Relaxed structures from a DFT study of these cases:
- a single Ru adatom on bare Ge(100), with buckled dimers (p(2×2))
- a 2-atom Ru cluster on bare Ge(100), with buckled dimers (p(2×2))
- a 3-atom Ru cluster on bare Ge(100), with buckled dimers (p(2×2))

They can include metastable forms and reference structures, such as a clean host or a free molecule. Learned potentials proposed many of the starting structures, and made any amorphous part.

A slab (Ge56H16Ru3), relaxed in r2SCAN+rVV10 with the first 32 atoms held:
75
Lattice="11.3135 0 0 0 11.3135 0 0 0 28.2" pbc="T T F"
H 3.683 0.842 2.007
H 9.322 0.855 2
H 4.815 1.974 2.007
H 10.459 1.992 2
H 0.855 3.665 2
H 6.499 3.683 2.007
H 1.992 4.802 2
H 7.63 4.815 2.007
H 3.665 6.512 2
H 9.34 6.499 2.007
H 4.802 7.648 2
H 10.472 7.63 2.007
H 0.842 9.34 2.007
H 6.512 9.322 2
H 1.974 10.472 2.007
H 7.648 10.459 2
Ge 2.828 0 2.938
Ge 8.485 0 2.938
Ge 0 2.828 2.938
Ge 5.657 2.828 2.938
Ge 2.828 5.657 2.938
Ge 8.485 5.657 2.938
Ge 0 8.485 2.938
Ge 5.657 8.485 2.938
Ge 1.414 1.414 4.352
Ge 7.071 1.414 4.352
Ge 4.243 4.242 4.352
Ge 9.899 4.242 4.352
Ge 1.414 7.071 4.352
Ge 7.071 7.071 4.352
Ge 4.243 9.899 4.352
Ge 9.899 9.899 4.352
Ge 5.648 0.012 5.74
Ge 8.512 2.802 5.741
Ge 5.67 5.629 5.739
Ge 11.312 0.005 5.806
Ge 2.815 2.829 5.786
Ge 11.312 5.662 5.754
Ge 2.825 8.502 5.767
Ge 8.48 8.504 5.76
Ge 7.073 4.188 7.108
Ge 9.954 7.136 7.136
Ge 4.184 1.345 7.167
Ge 9.875 1.439 7.25
Ge 1.336 4.192 7.231
Ge 4.243 7.01 7.151
Ge 1.413 9.865 7.202
Ge 7.062 9.937 7.172
Ge 8.488 5.674 8.407
Ge 5.615 2.801 8.507
Ge 2.465 5.982 8.519
Ge 5.472 8.693 8.577
Ge 8.41 0.047 8.704
Ge 0.034 8.465 8.676
Ge 2.888 11.194 8.666
Ge 11.23 2.878 8.77
Ge 7.217 7.239 9.812
Ge 4.048 4.181 9.87
Ru 4.515 6.646 9.864
Ge 1.366 1.326 10.045
Ge 9.671 4.357 10.106
Ge 9.902 9.932 10.059
Ge 6.95 1.518 10.198
Ru 1.482 7.259 10.301
Ru 4.155 9.693 10.342
Ge 6.277 5.215 10.819
Ge 4.494 0.698 10.89
Ge 10.65 6.618 10.949
Ge 1.757 9.576 11.057
Ge 6.404 10.209 11.064
Ge 2.992 2.651 11.493
Ge 8.628 8.365 11.598
Ge 7.873 3.415 11.724
Ge 3.472 7.713 11.69
Ge 0.043 11.234 11.689

A slab (Ge56H16Ru3), relaxed in PBEsol with the first 32 atoms held:
75
Lattice="11.3135 0 0 0 11.3135 0 0 0 28.2" pbc="T T F"
H 3.683 0.842 2.007
H 9.322 0.855 2
H 4.815 1.974 2.007
H 10.459 1.992 2
H 0.855 3.665 2
H 6.499 3.683 2.007
H 1.992 4.802 2
H 7.63 4.815 2.007
H 3.665 6.512 2
H 9.34 6.499 2.007
H 4.802 7.648 2
H 10.472 7.63 2.007
H 0.842 9.34 2.007
H 6.512 9.322 2
H 1.974 10.472 2.007
H 7.648 10.459 2
Ge 2.828 0 2.938
Ge 8.485 0 2.938
Ge 0 2.828 2.938
Ge 5.657 2.828 2.938
Ge 2.828 5.657 2.938
Ge 8.485 5.657 2.938
Ge 0 8.485 2.938
Ge 5.657 8.485 2.938
Ge 1.414 1.414 4.352
Ge 7.071 1.414 4.352
Ge 4.243 4.242 4.352
Ge 9.899 4.242 4.352
Ge 1.414 7.071 4.352
Ge 7.071 7.071 4.352
Ge 4.243 9.899 4.352
Ge 9.899 9.899 4.352
Ge 5.643 0.021 5.747
Ge 5.685 5.614 5.748
Ge 11.312 0.005 5.81
Ge 2.818 2.826 5.792
Ge 8.514 2.797 5.751
Ge 11.307 5.663 5.762
Ge 2.829 8.493 5.77
Ge 8.486 8.499 5.766
Ge 7.082 4.179 7.144
Ge 4.185 1.354 7.196
Ge 1.325 4.178 7.232
Ge 4.244 6.988 7.151
Ge 9.968 7.152 7.162
Ge 1.423 9.868 7.203
Ge 7.073 9.947 7.165
Ge 9.879 1.434 7.263
Ge 8.495 5.686 8.44
Ge 2.42 6.004 8.504
Ge 5.438 8.717 8.535
Ge 5.609 2.814 8.575
Ge 8.405 0.042 8.732
Ge 0.059 8.478 8.704
Ge 2.904 11.175 8.686
Ge 11.226 2.872 8.799
Ge 3.938 4.214 9.85
Ru 4.49 6.677 9.836
Ge 7.179 7.297 9.777
Ge 1.363 1.295 10.068
Ge 9.667 4.355 10.147
Ge 9.913 9.934 10.092
Ge 6.955 1.502 10.248
Ru 1.522 7.286 10.31
Ru 4.153 9.674 10.336
Ge 6.239 5.174 10.685
Ge 4.518 0.673 10.893
Ge 10.675 6.627 10.92
Ge 6.453 10.115 10.988
Ge 1.773 9.597 11.078
Ge 2.998 2.619 11.494
Ge 8.636 8.321 11.601
Ge 7.83 3.453 11.733
Ge 3.493 7.719 11.722
Ge 0.042 11.232 11.746

A slab (Ge56H16Ru3), relaxed in rev-vdW-DF2 with the first 32 atoms held:
75
Lattice="11.3135 0 0 0 11.3135 0 0 0 28.2" pbc="T T F"
H 3.683 0.842 2.007
H 9.322 0.855 2
H 4.815 1.974 2.007
H 10.459 1.992 2
H 0.855 3.665 2
H 6.499 3.683 2.007
H 1.992 4.802 2
H 7.63 4.815 2.007
H 3.665 6.512 2
H 9.34 6.499 2.007
H 4.802 7.648 2
H 10.472 7.63 2.007
H 0.842 9.34 2.007
H 6.512 9.322 2
H 1.974 10.472 2.007
H 7.648 10.459 2
Ge 2.828 0 2.938
Ge 8.485 0 2.938
Ge 0 2.828 2.938
Ge 5.657 2.828 2.938
Ge 2.828 5.657 2.938
Ge 8.485 5.657 2.938
Ge 0 8.485 2.938
Ge 5.657 8.485 2.938
Ge 1.414 1.414 4.352
Ge 7.071 1.414 4.352
Ge 4.243 4.242 4.352
Ge 9.899 4.242 4.352
Ge 1.414 7.071 4.352
Ge 7.071 7.071 4.352
Ge 4.243 9.899 4.352
Ge 9.899 9.899 4.352
Ge 0.002 0 5.841
Ge 5.648 0.016 5.772
Ge 2.823 2.821 5.824
Ge 8.51 2.803 5.782
Ge 5.679 5.621 5.779
Ge -0.001 5.66 5.787
Ge 2.822 8.503 5.803
Ge 8.485 8.499 5.802
Ge 4.186 1.334 7.25
Ge 7.067 4.181 7.201
Ge 4.239 6.998 7.216
Ge 9.975 7.143 7.216
Ge 7.064 9.945 7.235
Ge 9.877 1.432 7.314
Ge 1.334 4.183 7.29
Ge 1.413 9.866 7.28
Ge 8.496 5.682 8.518
Ge 5.593 2.805 8.643
Ge 2.439 6.004 8.608
Ge 5.426 8.729 8.65
Ge 8.401 0.054 8.82
Ge 0.054 8.462 8.806
Ge 2.912 11.163 8.784
Ge 11.232 2.869 8.871
Ge 7.223 7.316 9.895
Ge 3.98 4.194 9.999
Ru 4.537 6.639 9.973
Ge 1.381 1.315 10.185
Ge 9.902 9.935 10.223
Ge 9.671 4.349 10.254
Ge 6.943 1.526 10.378
Ru 1.525 7.272 10.444
Ru 4.169 9.688 10.494
Ge 6.301 5.253 10.976
Ge 4.473 0.702 11.1
Ge 10.708 6.604 11.136
Ge 1.77 9.595 11.24
Ge 6.46 10.153 11.191
Ge 2.95 2.691 11.71
Ge 8.613 8.351 11.813
Ge 7.891 3.424 11.944
Ge 3.537 7.681 11.866
Ge 0.022 11.273 11.9
